Relaxed structures from a DFT study of these cases:
- (1,3-cyclohexadiene)(p-cymene)ruthenium adsorbed on bare Ru(0001)
- the reaction Ru(cymene)(chd) → Ru(cymene)* + chd* (Ru(cymene)(chd) = (1,3-cyclohexadiene)(p-cymene)ruthenium) on bare Ru(0001)
- the reaction Ru(cymene)(chd) → C16H21Ru* + H* (by C-H scission; Ru(cymene)(chd) = (1,3-cyclohexadiene)(p-cymene)ruthenium) on bare Ru(0001)

They can include metastable forms and reference structures, such as a clean host or a free molecule. Learned potentials proposed many of the starting structures, and made any amorphous part.

A slab (C16H22Ru65), relaxed in r2SCAN+rVV10 with the first 32 atoms held:
103
Lattice="10.788 0 0 -5.394 9.3427 0 0 0 30" pbc="T T F"
Ru 0 1.557 6
Ru 2.697 1.557 6
Ru 5.394 1.557 6
Ru 8.091 1.557 6
Ru -1.348 3.893 6
Ru 1.348 3.893 6
Ru 4.045 3.893 6
Ru 6.743 3.893 6
Ru -2.697 6.228 6
Ru 0 6.228 6
Ru 2.697 6.228 6
Ru 5.394 6.228 6
Ru -4.045 8.564 6
Ru -1.348 8.564 6
Ru 1.348 8.564 6
Ru 4.045 8.564 6
Ru 1.348 0.779 8.126
Ru 4.045 0.779 8.126
Ru 6.743 0.779 8.126
Ru 9.44 0.779 8.126
Ru 0 3.114 8.126
Ru 2.697 3.114 8.126
Ru 5.394 3.114 8.126
Ru 8.091 3.114 8.126
Ru -1.348 5.45 8.126
Ru 1.348 5.45 8.126
Ru 4.045 5.45 8.126
Ru 6.743 5.45 8.126
Ru -2.697 7.786 8.126
Ru 0 7.786 8.126
Ru 2.697 7.786 8.126
Ru 5.394 7.786 8.126
Ru 1.349 3.891 10.246
Ru -0.002 6.234 10.244
Ru 2.698 6.228 10.24
Ru -4.048 8.569 10.239
Ru -0.001 1.557 10.26
Ru 2.686 1.559 10.257
Ru 5.4 1.561 10.257
Ru 8.088 1.556 10.262
Ru -1.346 3.898 10.253
Ru 4.039 3.893 10.256
Ru 6.74 3.894 10.265
Ru -2.698 6.235 10.257
Ru 5.392 6.232 10.252
Ru -1.35 8.556 10.256
Ru 1.348 8.562 10.258
Ru 4.051 8.568 10.256
Ru 4.07 0.794 12.294
Ru 6.761 0.784 12.296
Ru 9.399 0.814 12.312
Ru 2.692 3.15 12.292
Ru 5.4 3.131 12.299
Ru 8.092 3.118 12.303
Ru -0.007 3.161 12.294
Ru -1.328 5.434 12.296
Ru 1.338 5.445 12.299
Ru 4.022 5.41 12.287
Ru 6.73 5.408 12.302
Ru -2.679 7.776 12.332
Ru 0.027 7.76 12.289
Ru 2.665 7.786 12.296
Ru 5.385 7.76 12.348
Ru 1.334 0.812 12.361
H 4.486 0.82 14.13
C 0.049 0.054 14.416
C 6.5 7.163 14.509
H 3.108 7.827 14.496
C 1.357 0.679 14.632
H 9.962 0.683 14.617
C -2.963 7.789 14.62
C 5.277 7.957 14.609
H 6.44 6.091 14.704
C -2.825 9.226 14.772
H 1.369 1.718 14.93
H 3.924 6.298 14.905
H -2.143 7.143 14.902
C 3.895 0.539 15.073
C 3.955 7.381 15.053
H 3.234 2.614 15.177
H -0.271 8.081 15.152
C 3.765 1.878 15.788
C -0.518 8.949 15.771
H 5.81 0.14 15.959
H 4.762 2.283 15.972
H 3.757 7.597 16.107
Ru -4.215 8.513 16.347
H 3.244 1.756 16.739
H -0.935 8.604 16.72
H -3.389 6.174 17.647
H 4.983 6.821 17.94
C -3.613 7.201 17.932
H 1.188 1.468 17.974
C 5.789 7.54 18.047
H 9.928 0.003 18.131
C 1.338 0.397 18.099
C 5.54 8.94 18.141
H -1.598 7.637 18.518
H 3.41 0.566 18.625
C -2.612 7.844 18.869
C 2.528 0.012 18.958
H -2.689 7.373 19.858
H 2.351 0.321 19.996

A slab (C16H22Ru65), relaxed in r2SCAN+rVV10 with the first 32 atoms held:
103
Lattice="10.788 0 0 -5.394 9.3427 0 0 0 30" pbc="T T F"
Ru 0 1.557 6
Ru 2.697 1.557 6
Ru 5.394 1.557 6
Ru 8.091 1.557 6
Ru -1.348 3.893 6
Ru 1.348 3.893 6
Ru 4.045 3.893 6
Ru 6.743 3.893 6
Ru -2.697 6.228 6
Ru 0 6.228 6
Ru 2.697 6.228 6
Ru 5.394 6.228 6
Ru -4.045 8.564 6
Ru -1.348 8.564 6
Ru 1.348 8.564 6
Ru 4.045 8.564 6
Ru 1.348 0.779 8.126
Ru 4.045 0.779 8.126
Ru 6.743 0.779 8.126
Ru 9.44 0.779 8.126
Ru 0 3.114 8.126
Ru 2.697 3.114 8.126
Ru 5.394 3.114 8.126
Ru 8.091 3.114 8.126
Ru -1.348 5.45 8.126
Ru 1.348 5.45 8.126
Ru 4.045 5.45 8.126
Ru 6.743 5.45 8.126
Ru -2.697 7.786 8.126
Ru 0 7.786 8.126
Ru 2.697 7.786 8.126
Ru 5.394 7.786 8.126
Ru 2.693 1.56 10.237
Ru 1.347 3.89 10.24
Ru 4.048 3.894 10.245
Ru -0.017 6.239 10.233
Ru 2.7 6.236 10.233
Ru -4.051 8.566 10.227
Ru 1.347 8.56 10.241
Ru 0.011 1.564 10.261
Ru 5.395 1.565 10.258
Ru 8.092 1.566 10.253
Ru -1.345 3.896 10.251
Ru 6.743 3.899 10.258
Ru -2.703 6.227 10.259
Ru 5.389 6.232 10.271
Ru -1.353 8.572 10.26
Ru 4.043 8.568 10.257
Ru 4.083 0.782 12.284
Ru 6.746 0.764 12.296
Ru 9.391 0.796 12.288
Ru 0.038 3.077 12.34
Ru 2.698 3.112 12.349
Ru 5.447 3.11 12.301
Ru 8.084 3.123 12.299
Ru 4.061 5.427 12.325
Ru 6.744 5.431 12.297
Ru -1.384 5.455 12.289
Ru 1.309 5.484 12.334
Ru -2.665 7.788 12.346
Ru 0.006 7.827 12.284
Ru 2.679 7.823 12.284
Ru 5.353 7.799 12.328
Ru 1.329 0.792 12.486
H 1.368 6.026 14.056
H 3.712 5.261 14.199
H -2.933 7.864 14.192
H 5.41 8.12 14.244
C -3.325 8.972 14.158
C -4.773 9.1 14.213
C 2.931 4.425 14.367
C 1.546 4.882 14.379
H -1.047 5.285 14.36
Ru 1.615 2.344 14.666
H 5.128 2.6 14.658
H 3.771 0.647 15.069
C 2.685 0.54 15.161
C 0.241 0.784 15.24
H 9.982 1.093 15.198
H 8.935 3.118 15.24
C 0.613 4.424 15.349
C 3.351 3.539 15.443
C -0.78 4.991 15.401
C 4.786 3.152 15.551
H 5.414 4.046 15.622
H 7.957 4.487 15.774
H -0.096 7.022 15.798
C -1.85 4.016 15.864
C -0.782 6.282 16.218
H -1.785 6.713 16.215
H 4.973 2.518 16.42
C 1.092 3.626 16.421
C 2.45 3.266 16.505
C 2.22 0.093 16.554
C 0.693 0.304 16.621
H -2.921 8.379 16.704
H -1.713 3.722 16.908
H 5.565 8.719 16.891
H 0.415 3.339 17.215
H 2.741 0.639 17.342
H -0.494 6.088 17.255
H 0.429 1.041 17.384
H 2.8 2.702 17.359

A slab (C16H22Ru65), relaxed in r2SCAN+rVV10 with the first 32 atoms held:
103
Lattice="10.788 0 0 -5.394 9.3427 0 0 0 30" pbc="T T F"
Ru 0 1.557 6
Ru 2.697 1.557 6
Ru 5.394 1.557 6
Ru 8.091 1.557 6
Ru -1.348 3.893 6
Ru 1.348 3.893 6
Ru 4.045 3.893 6
Ru 6.743 3.893 6
Ru -2.697 6.228 6
Ru 0 6.228 6
Ru 2.697 6.228 6
Ru 5.394 6.228 6
Ru -4.045 8.564 6
Ru -1.348 8.564 6
Ru 1.348 8.564 6
Ru 4.045 8.564 6
Ru 1.348 0.779 8.126
Ru 4.045 0.779 8.126
Ru 6.743 0.779 8.126
Ru 9.44 0.779 8.126
Ru 0 3.114 8.126
Ru 2.697 3.114 8.126
Ru 5.394 3.114 8.126
Ru 8.091 3.114 8.126
Ru -1.348 5.45 8.126
Ru 1.348 5.45 8.126
Ru 4.045 5.45 8.126
Ru 6.743 5.45 8.126
Ru -2.697 7.786 8.126
Ru 0 7.786 8.126
Ru 2.697 7.786 8.126
Ru 5.394 7.786 8.126
Ru 1.354 3.893 10.247
Ru -0.006 6.233 10.243
Ru 1.347 8.562 10.247
Ru -0.005 1.555 10.26
Ru 2.695 1.557 10.252
Ru 5.394 1.558 10.251
Ru 8.091 1.56 10.251
Ru -1.349 3.893 10.251
Ru 4.043 3.893 10.259
Ru 6.743 3.891 10.254
Ru -2.699 6.229 10.255
Ru 2.7 6.232 10.253
Ru 5.39 6.226 10.256
Ru -4.047 8.569 10.256
Ru -1.347 8.565 10.253
Ru 4.041 8.569 10.26
Ru 1.343 0.75 12.294
Ru 4.053 0.767 12.301
Ru 6.738 0.773 12.31
Ru 9.424 0.762 12.306
Ru 0.011 3.106 12.332
Ru 2.727 3.098 12.302
Ru 5.4 3.114 12.304
Ru 8.073 3.113 12.308
Ru 1.357 5.447 12.338
Ru -1.399 5.474 12.289
Ru 4.065 5.457 12.303
Ru 6.731 5.453 12.301
Ru -2.698 7.791 12.302
Ru -0.02 7.816 12.301
Ru 2.706 7.81 12.3
Ru 5.391 7.786 12.306
H 0.507 5.777 13.966
H -0.298 3.251 14.293
H 2.485 2.573 14.561
C 1.11 4.985 14.569
H 8.008 3.274 14.785
C 0.621 3.641 14.814
H -2.745 5.651 14.871
C 1.654 2.651 15.3
H 1.237 1.642 15.364
H 5.83 2.446 15.539
H 7.949 1.031 15.642
H 5.925 4.199 15.734
C 1.863 5.496 15.679
H 2.208 6.525 15.683
C -2.269 5.583 15.848
H -1.545 7.621 15.767
C 7.84 3.163 15.876
C 6.328 3.249 16.093
H 9.47 1.755 16.173
C 8.384 1.802 16.283
Ru -0.137 5.022 16.29
C -1.576 6.708 16.355
C -2.258 4.339 16.523
C 2.228 3.137 16.632
H 3.308 2.942 16.681
C 1.951 4.616 16.797
H 6.084 3.146 17.155
H 8.129 1.56 17.319
H 0.139 8.492 17.373
H 1.769 2.592 17.462
C -0.928 6.651 17.617
H 2.339 5.056 17.714
C -1.583 4.258 17.774
C -0.22 7.846 18.175
H -1.532 3.32 18.31
C -0.938 5.408 18.302
H 0.632 7.549 18.789
H -0.895 8.436 18.802
H -0.383 5.32 19.23

A slab (C16H22Ru65), relaxed in r2SCAN+rVV10 with the first 32 atoms held:
103
Lattice="10.788 0 0 -5.394 9.3427 0 0 0 30" pbc="T T F"
Ru 0 1.557 6
Ru 2.697 1.557 6
Ru 5.394 1.557 6
Ru 8.091 1.557 6
Ru -1.348 3.893 6
Ru 1.348 3.893 6
Ru 4.045 3.893 6
Ru 6.743 3.893 6
Ru -2.697 6.228 6
Ru 0 6.228 6
Ru 2.697 6.228 6
Ru 5.394 6.228 6
Ru -4.045 8.564 6
Ru -1.348 8.564 6
Ru 1.348 8.564 6
Ru 4.045 8.564 6
Ru 1.348 0.779 8.126
Ru 4.045 0.779 8.126
Ru 6.743 0.779 8.126
Ru 9.44 0.779 8.126
Ru 0 3.114 8.126
Ru 2.697 3.114 8.126
Ru 5.394 3.114 8.126
Ru 8.091 3.114 8.126
Ru -1.348 5.45 8.126
Ru 1.348 5.45 8.126
Ru 4.045 5.45 8.126
Ru 6.743 5.45 8.126
Ru -2.697 7.786 8.126
Ru 0 7.786 8.126
Ru 2.697 7.786 8.126
Ru 5.394 7.786 8.126
Ru -1.349 3.896 10.249
Ru 4.043 3.896 10.248
Ru -4.046 8.566 10.249
Ru 1.347 8.564 10.248
Ru -0.002 1.561 10.258
Ru 2.693 1.561 10.258
Ru 5.393 1.56 10.254
Ru 8.088 1.56 10.253
Ru 1.346 3.889 10.255
Ru 6.74 3.892 10.253
Ru -2.697 6.228 10.26
Ru -0.008 6.232 10.255
Ru 2.698 6.231 10.257
Ru 5.389 6.228 10.257
Ru -1.35 8.563 10.258
Ru 4.04 8.564 10.254
Ru 1.346 0.784 12.305
Ru 4.046 0.78 12.306
Ru 6.736 0.78 12.305
Ru 9.435 0.788 12.302
Ru -0.015 3.096 12.303
Ru 2.704 3.099 12.303
Ru 5.385 3.11 12.303
Ru 8.095 3.114 12.305
Ru 6.742 5.446 12.312
Ru -1.37 5.455 12.301
Ru 1.348 5.454 12.33
Ru 4.056 5.452 12.295
Ru -2.693 7.789 12.305
Ru -0.016 7.806 12.302
Ru 2.699 7.801 12.298
Ru 5.396 7.793 12.298
H 1.869 5.66 14.164
H 6.474 5.586 14.737
H 5.202 7.369 14.691
H 0.292 5.009 14.839
H 3.512 9.179 14.774
H 2.912 3.934 15.146
C 1.293 5.377 15.106
H 0.733 7.488 15.368
H 5.271 4.683 15.667
C 6.278 5.103 15.709
C 4.869 7.747 15.659
C 3.915 8.79 15.709
C 2.134 4.321 15.818
H 7.003 4.291 15.801
H -2.874 7.33 15.814
C 1.232 6.667 15.885
H 7.188 1.034 16.039
H 1.512 3.455 16.085
H -2.174 6.031 16.786
C 6.441 6.111 16.84
C -2.969 6.78 16.756
C 7.807 1.064 16.938
Ru 3.122 7.064 16.862
C 5.371 7.178 16.859
C 3.422 9.299 16.93
H 8.309 2.036 16.957
C 2.771 4.93 17.052
C 1.092 6.619 17.312
H 3.56 4.332 17.503
H -2.813 7.484 17.576
H 7.157 1.003 17.813
H 6.372 5.571 17.793
H 0.475 7.313 17.873
C 1.945 5.677 17.956
C 4.89 7.685 18.091
C 3.892 8.694 18.128
H 2.016 5.62 19.036
H 5.238 7.24 19.017
H 3.5 9.027 19.082

A slab (C16H22Ru65), relaxed in r2SCAN+rVV10 with the first 32 atoms held:
103
Lattice="10.788 0 0 -5.394 9.3427 0 0 0 30" pbc="T T F"
Ru 0 1.557 6
Ru 2.697 1.557 6
Ru 5.394 1.557 6
Ru 8.091 1.557 6
Ru -1.348 3.893 6
Ru 1.348 3.893 6
Ru 4.045 3.893 6
Ru 6.743 3.893 6
Ru -2.697 6.228 6
Ru 0 6.228 6
Ru 2.697 6.228 6
Ru 5.394 6.228 6
Ru -4.045 8.564 6
Ru -1.348 8.564 6
Ru 1.348 8.564 6
Ru 4.045 8.564 6
Ru 1.348 0.779 8.126
Ru 4.045 0.779 8.126
Ru 6.743 0.779 8.126
Ru 9.44 0.779 8.126
Ru 0 3.114 8.126
Ru 2.697 3.114 8.126
Ru 5.394 3.114 8.126
Ru 8.091 3.114 8.126
Ru -1.348 5.45 8.126
Ru 1.348 5.45 8.126
Ru 4.045 5.45 8.126
Ru 6.743 5.45 8.126
Ru -2.697 7.786 8.126
Ru 0 7.786 8.126
Ru 2.697 7.786 8.126
Ru 5.394 7.786 8.126
Ru 8.086 1.556 10.238
Ru -2.696 6.228 10.24
Ru -4.051 8.564 10.245
Ru -1.346 8.565 10.246
Ru -0.006 1.555 10.258
Ru 2.694 1.553 10.254
Ru 5.394 1.558 10.26
Ru -1.353 3.892 10.252
Ru 1.346 3.894 10.266
Ru 4.045 3.896 10.262
Ru 6.742 3.886 10.255
Ru -0.004 6.234 10.256
Ru 2.696 6.221 10.257
Ru 5.396 6.23 10.258
Ru 1.342 8.573 10.256
Ru 4.052 8.57 10.256
Ru 1.373 0.768 12.296
Ru 4.001 0.761 12.294
Ru 9.457 0.767 12.333
Ru 0.03 3.147 12.304
Ru 2.695 3.112 12.303
Ru 5.344 3.133 12.313
Ru 8.108 3.135 12.346
Ru 1.337 5.436 12.299
Ru 4.051 5.432 12.297
Ru -1.325 5.49 12.287
Ru 6.725 5.479 12.296
Ru -2.699 7.798 12.298
Ru -0.034 7.772 12.292
Ru 2.696 7.756 12.294
Ru 5.428 7.775 12.29
Ru 6.706 0.774 12.357
H 2.851 7.383 14.135
C 6.733 2.284 14.412
C 9.198 2.455 14.499
H 6.948 5.083 14.506
C 6.828 0.837 14.63
C 9.299 0.994 14.623
H 5.756 2.738 14.613
C 7.907 3.133 14.608
H -0.685 3.032 14.694
C 8.114 0.169 14.775
H 5.927 0.319 14.925
H 10.264 0.596 14.907
H -2.099 5.13 14.877
C 7.765 4.569 15.049
C 2.798 8.036 15.077
H 0.665 7.59 15.161
H 4.968 7.849 15.176
C 1.561 7.494 15.782
C 4.085 7.639 15.788
H 1.696 6.428 15.974
H 4.078 6.564 15.979
H 7.506 4.64 16.11
Ru 8.05 1.735 16.345
H 1.399 8.014 16.728
H 4.173 8.174 16.736
H -0.299 2.111 17.668
C 9.475 1.828 17.944
H -2.007 3.943 17.932
H 6.01 0.655 17.954
C 8.523 2.894 18.041
C 7.024 1.028 18.09
C 7.169 2.456 18.124
H 6.338 3.154 18.1
H 2.451 8.466 18.632
H 4.639 9.195 18.561
C 9.366 0.652 18.892
C 7.914 0.163 18.963
H 9.729 0.953 19.883
H 7.544 0.176 19.997

A slab (C16H22Ru65), relaxed in r2SCAN+rVV10 with the first 32 atoms held:
103
Lattice="10.788 0 0 -5.394 9.3427 0 0 0 30" pbc="T T F"
Ru 0 1.557 6
Ru 2.697 1.557 6
Ru 5.394 1.557 6
Ru 8.091 1.557 6
Ru -1.348 3.893 6
Ru 1.348 3.893 6
Ru 4.045 3.893 6
Ru 6.743 3.893 6
Ru -2.697 6.228 6
Ru 0 6.228 6
Ru 2.697 6.228 6
Ru 5.394 6.228 6
Ru -4.045 8.564 6
Ru -1.348 8.564 6
Ru 1.348 8.564 6
Ru 4.045 8.564 6
Ru 1.348 0.779 8.126
Ru 4.045 0.779 8.126
Ru 6.743 0.779 8.126
Ru 9.44 0.779 8.126
Ru 0 3.114 8.126
Ru 2.697 3.114 8.126
Ru 5.394 3.114 8.126
Ru 8.091 3.114 8.126
Ru -1.348 5.45 8.126
Ru 1.348 5.45 8.126
Ru 4.045 5.45 8.126
Ru 6.743 5.45 8.126
Ru -2.697 7.786 8.126
Ru 0 7.786 8.126
Ru 2.697 7.786 8.126
Ru 5.394 7.786 8.126
Ru -0.002 1.567 10.242
Ru 2.694 1.568 10.24
Ru -1.359 3.897 10.239
Ru 1.347 3.89 10.244
Ru 4.05 3.902 10.242
Ru 6.744 3.891 10.242
Ru -4.045 8.579 10.239
Ru -1.349 8.564 10.242
Ru 4.035 8.567 10.232
Ru 5.39 1.558 10.259
Ru 8.086 1.562 10.26
Ru -2.708 6.239 10.282
Ru -0.003 6.233 10.257
Ru 2.696 6.232 10.256
Ru 5.398 6.233 10.28
Ru 1.345 8.56 10.253
Ru 4.074 0.784 12.287
Ru 6.735 0.775 12.303
Ru 9.4 0.781 12.285
Ru -0.018 3.144 12.307
Ru 2.714 3.147 12.317
Ru 5.381 3.07 12.286
Ru 8.098 3.07 12.292
Ru -1.318 5.447 12.299
Ru 4.001 5.449 12.297
Ru 1.347 5.452 12.305
Ru -2.718 7.757 12.328
Ru 0.013 7.785 12.301
Ru 2.679 7.784 12.299
Ru 5.415 7.772 12.322
Ru 1.334 0.771 12.393
Ru 6.746 5.477 12.406
H 1.352 2.365 13.351
H 6.761 4.397 14.055
C 1.285 0.074 14.33
H -1.711 5.083 14.396
H -1.995 8.953 14.481
H 4.394 5.041 14.652
Ru 6.5 7.293 14.658
H 4.494 9.33 14.67
C 6.547 5.124 14.913
C -2.943 8.956 15.033
C 5.486 9.131 15.082
C 5.201 5.259 15.357
H 8.66 2.887 15.481
H -0.42 3.336 15.499
C -1.759 5.036 15.508
H -0.938 7.033 15.65
H 0.261 5.74 15.696
C -1.407 3.599 15.893
C 7.593 5.338 15.869
C -0.737 6.031 16.033
C 5.668 8.442 16.315
C -2.769 9.225 16.511
H 2.886 0.942 16.628
H 2.887 6.178 16.58
C 4.864 5.37 16.715
H 2.932 4.444 16.82
H 4.773 8.021 16.768
H -1.913 8.658 16.886
H -1.392 3.484 16.982
C 3.42 5.38 17.106
H -0.728 6.066 17.127
C 7.222 5.51 17.209
C -4.045 8.872 17.279
C 5.896 5.471 17.64
H 0.99 0.385 17.866
H -2.779 5.617 17.948
H -3.858 8.066 17.993
H 3.295 5.524 18.179
H 5.67 5.558 18.697

A slab (C16H22Ru65), relaxed in r2SCAN+rVV10 with the first 32 atoms held:
103
Lattice="10.788 0 0 -5.394 9.3427 0 0 0 30" pbc="T T F"
Ru 0 1.557 6
Ru 2.697 1.557 6
Ru 5.394 1.557 6
Ru 8.091 1.557 6
Ru -1.348 3.893 6
Ru 1.348 3.893 6
Ru 4.045 3.893 6
Ru 6.743 3.893 6
Ru -2.697 6.228 6
Ru 0 6.228 6
Ru 2.697 6.228 6
Ru 5.394 6.228 6
Ru -4.045 8.564 6
Ru -1.348 8.564 6
Ru 1.348 8.564 6
Ru 4.045 8.564 6
Ru 1.348 0.779 8.126
Ru 4.045 0.779 8.126
Ru 6.743 0.779 8.126
Ru 9.44 0.779 8.126
Ru 0 3.114 8.126
Ru 2.697 3.114 8.126
Ru 5.394 3.114 8.126
Ru 8.091 3.114 8.126
Ru -1.348 5.45 8.126
Ru 1.348 5.45 8.126
Ru 4.045 5.45 8.126
Ru 6.743 5.45 8.126
Ru -2.697 7.786 8.126
Ru 0 7.786 8.126
Ru 2.697 7.786 8.126
Ru 5.394 7.786 8.126
Ru 2.695 1.557 10.227
Ru 6.743 3.882 10.248
Ru -2.713 6.233 10.24
Ru -0.024 6.241 10.214
Ru 2.699 6.233 10.239
Ru -1.351 8.571 10.245
Ru -0.002 1.573 10.272
Ru 5.382 1.569 10.26
Ru 8.098 1.565 10.261
Ru -1.339 3.899 10.272
Ru 1.345 3.892 10.253
Ru 4.032 3.898 10.255
Ru 5.396 6.225 10.251
Ru -4.047 8.548 10.259
Ru 1.347 8.567 10.251
Ru 4.05 8.57 10.252
Ru 1.33 0.799 12.302
Ru 4.056 0.815 12.29
Ru 6.743 0.784 12.297
Ru 9.424 0.814 12.302
Ru 5.392 3.121 12.299
Ru 8.116 3.116 12.305
Ru 3.975 5.422 12.314
Ru 6.725 5.404 12.322
Ru -1.35 5.455 12.285
Ru 1.327 5.596 12.318
Ru 0.044 7.77 12.283
Ru 2.671 7.809 12.291
Ru -0.045 3.112 12.357
Ru 2.795 3.057 12.363
Ru 5.361 7.781 12.359
Ru -2.653 7.851 12.426
H 1.346 1.052 14.229
Ru 1.695 4.204 14.272
C 6.587 6.758 14.253
H 6.445 5.653 14.356
C -2.86 7.25 14.473
C 5.446 7.605 14.501
C -2.646 8.655 14.511
H -2.085 6.553 14.762
H 4.527 7.082 14.753
H -1.66 8.988 14.829
C 1.606 0.204 14.933
H -1.713 4.671 14.989
H 9.225 2.226 15.123
H 10.271 0.16 15.325
C -5.059 8.817 15.349
H 4.969 3.845 15.626
H 0.197 6.457 15.651
H 1.97 0.798 15.773
C 0.773 5.559 15.848
H 2.654 6.617 15.755
H 7.758 2.839 15.863
C -1.391 4.229 15.945
C 2.184 5.651 15.896
C 8.845 2.812 15.965
C 0.121 4.31 15.969
C 2.989 4.499 16.126
H 4.86 5.558 16.061
H 0.456 2.192 16.217
C 0.933 3.158 16.15
C 2.334 3.256 16.261
C 4.476 4.565 16.285
H 2.941 2.371 16.405
H 5.85 8.486 16.395
H 9.085 2.297 16.901
H 7.71 5.059 17.016
C -1.988 5.048 17.095
H -1.641 6.082 17.091
H 4.748 4.322 17.317
H -1.72 4.606 18.058

A slab (C16H22Ru65), relaxed in r2SCAN+rVV10 with the first 32 atoms held:
103
Lattice="10.788 0 0 -5.394 9.3427 0 0 0 30" pbc="T T F"
Ru 0 1.557 6
Ru 2.697 1.557 6
Ru 5.394 1.557 6
Ru 8.091 1.557 6
Ru -1.348 3.893 6
Ru 1.348 3.893 6
Ru 4.045 3.893 6
Ru 6.743 3.893 6
Ru -2.697 6.228 6
Ru 0 6.228 6
Ru 2.697 6.228 6
Ru 5.394 6.228 6
Ru -4.045 8.564 6
Ru -1.348 8.564 6
Ru 1.348 8.564 6
Ru 4.045 8.564 6
Ru 1.348 0.779 8.126
Ru 4.045 0.779 8.126
Ru 6.743 0.779 8.126
Ru 9.44 0.779 8.126
Ru 0 3.114 8.126
Ru 2.697 3.114 8.126
Ru 5.394 3.114 8.126
Ru 8.091 3.114 8.126
Ru -1.348 5.45 8.126
Ru 1.348 5.45 8.126
Ru 4.045 5.45 8.126
Ru 6.743 5.45 8.126
Ru -2.697 7.786 8.126
Ru 0 7.786 8.126
Ru 2.697 7.786 8.126
Ru 5.394 7.786 8.126
Ru -0.005 1.568 10.245
Ru -1.369 3.896 10.219
Ru 4.057 3.905 10.224
Ru 6.744 3.888 10.247
Ru 0.003 6.216 10.243
Ru 5.401 1.546 10.252
Ru 2.701 1.568 10.265
Ru 8.08 1.566 10.255
Ru 1.34 3.888 10.256
Ru -2.701 6.23 10.255
Ru 2.679 6.201 10.264
Ru 5.395 6.245 10.262
Ru -4.047 8.568 10.252
Ru -1.352 8.56 10.261
Ru 1.348 8.558 10.254
Ru 4.042 8.556 10.254
Ru 4.089 0.783 12.296
Ru 6.736 0.78 12.293
Ru 9.406 0.784 12.301
Ru -0.106 3.094 12.336
Ru 2.845 3.06 12.323
Ru 5.386 3.101 12.292
Ru 8.088 3.131 12.294
Ru -1.358 5.425 12.297
Ru 4.075 5.432 12.283
Ru 6.748 5.411 12.281
Ru -2.698 7.765 12.275
Ru -0.012 7.78 12.332
Ru 2.702 7.776 12.278
Ru 1.415 0.774 12.403
Ru 1.339 5.474 12.447
Ru 5.357 7.809 12.411
H 9.414 1.059 14.2
Ru 1.311 3.031 14.216
C 0.356 6.446 14.447
H 0.197 7.553 14.353
C -4.509 8.335 14.41
C 1.647 0.23 14.536
C 1.743 6.041 14.498
C 4.866 8.314 14.536
H 2.474 6.858 14.551
H -2.21 6.961 14.608
H -3.986 7.407 14.601
H 2.717 0.069 14.672
H 4.219 4.893 14.75
C 9.613 0.264 14.983
H 4.441 7.414 14.97
H 7.604 4.708 15.135
C 2.105 4.819 15.219
C -0.619 5.782 15.275
H 8.621 0.076 15.399
C 1.108 1.309 15.401
C -1.943 6.448 15.548
C 3.553 4.664 15.595
H 3.791 3.646 15.911
C -3.061 5.474 15.907
C -0.269 1 15.98
C 1.106 4.207 16.045
C -0.224 4.7 16.031
H 6.776 6 16.022
H 1.823 1.537 16.203
H -0.768 1.906 16.332
H 3.802 5.346 16.42
H -1.026 8.259 16.358
C -1.782 7.519 16.634
H -0.938 4.244 16.706
H -2.727 8.045 16.797
H -0.146 0.338 16.85
H 1.417 3.586 16.88
H -2.865 4.977 16.86
H -1.477 7.057 17.577
